Relaxed structures: Fm-3m Cu(100) on Pbca PdS2(001)

5 cells of Cu(100) on 1 of PdS2(001), with [031] along [100]; the film is strained by −1.5% and −2.9% in the plane and +2.8% along its normal. The learned potential PET-MAD placed the film on the substrate, for up to three pairs of terminations. DFT then relaxed up to 6 Å on each side of the interface, with the rest of the substrate held and the rest of the film rigid, and the same atoms of each slab alone.

The interface (Cu35Pd12S24), relaxed in r2SCAN+rVV10:
71
Lattice="5.4799 0 0 0 5.5589 0 0 0 46.08" pbc="T T F"
S 3.313 2.149 6.668
S 4.91 4.926 6.668
Pd 5.473 2.764 7.317
Pd 2.749 5.544 7.314
S 0.579 0.596 7.9
S 2.164 3.379 7.899
S 3.317 0.614 10.41
S 4.904 3.392 10.41
Pd 0 0 11.017
Pd 2.74 2.779 11.017
S 0.574 2.168 11.634
S 2.166 4.947 11.634
S 3.314 2.168 14.171
S 4.906 4.947 14.171
Pd 2.74 0 14.788
Pd 0 2.779 14.788
S 0.574 0.612 15.405
S 2.166 3.391 15.405
S 3.314 0.612 17.943
S 4.906 3.391 17.943
Pd 0 0 18.56
Pd 2.74 2.779 18.56
S 0.574 2.168 19.177
S 2.166 4.947 19.177
S 3.314 2.168 21.714
S 4.906 4.947 21.714
Pd 5.478 2.781 22.336
Pd 2.745 5.558 22.344
S 0.574 0.612 22.951
S 2.165 3.39 22.952
S 3.3 0.723 25.256
S 4.88 3.498 25.341
Pd 0.006 0.073 25.966
Pd 2.768 2.851 26.129
S 0.517 2.247 26.624
S 2.205 5.102 26.646
Cu 2.51 0.667 28.62
Cu 4.672 1.797 28.55
Cu 1.394 2.885 28.646
Cu 3.574 4.002 28.593
Cu 0.263 5.126 28.632
Cu 4.129 0.12 30.418
Cu 0.84 1.222 30.438
Cu 3.042 2.327 30.395
Cu 5.211 3.455 30.417
Cu 1.926 4.55 30.435
Cu 2.483 0.666 32.256
Cu 4.672 1.784 32.253
Cu 1.388 2.89 32.254
Cu 3.577 4.001 32.252
Cu 0.286 5.114 32.268
Cu 4.125 0.111 34.087
Cu 0.837 1.223 34.087
Cu 3.029 2.335 34.087
Cu 5.221 3.447 34.087
Cu 1.933 4.559 34.087
Cu 2.481 0.669 35.893
Cu 4.673 1.78 35.893
Cu 1.385 2.892 35.893
Cu 3.577 4.004 35.893
Cu 0.289 5.116 35.893
Cu 4.124 0.111 37.716
Cu 0.836 1.222 37.716
Cu 3.028 2.334 37.716
Cu 5.22 3.446 37.716
Cu 1.932 4.558 37.716
Cu 2.479 0.667 39.487
Cu 4.671 1.778 39.487
Cu 1.383 2.89 39.487
Cu 3.575 4.002 39.487
Cu 0.287 5.114 39.487

The strained slab of Fm-3m Cu(100) alone (Cu35), relaxed in r2SCAN+rVV10:
35
Lattice="5.4799 0 0 0 5.5589 0 0 0 24" pbc="T T F"
Cu 2.482 0.666 6.553
Cu 4.673 1.779 6.553
Cu 1.385 2.891 6.553
Cu 3.578 4.002 6.553
Cu 0.289 5.115 6.553
Cu 4.126 0.111 8.339
Cu 0.838 1.223 8.338
Cu 3.03 2.334 8.338
Cu 5.221 3.446 8.339
Cu 1.933 4.558 8.338
Cu 2.482 0.667 10.171
Cu 4.674 1.779 10.171
Cu 1.386 2.89 10.171
Cu 3.578 4.002 10.171
Cu 0.29 5.114 10.171
Cu 4.126 0.111 12.001
Cu 0.838 1.222 12.001
Cu 3.03 2.334 12.001
Cu 5.222 3.446 12.001
Cu 1.934 4.558 12.001
Cu 2.482 0.668 13.808
Cu 4.674 1.78 13.808
Cu 1.386 2.892 13.808
Cu 3.578 4.003 13.808
Cu 0.29 5.115 13.808
Cu 4.125 0.11 15.63
Cu 0.837 1.222 15.63
Cu 3.029 2.334 15.63
Cu 5.221 3.445 15.63
Cu 1.933 4.557 15.63
Cu 2.48 0.666 17.401
Cu 4.672 1.778 17.401
Cu 1.384 2.89 17.401
Cu 3.576 4.001 17.401
Cu 0.288 5.113 17.401
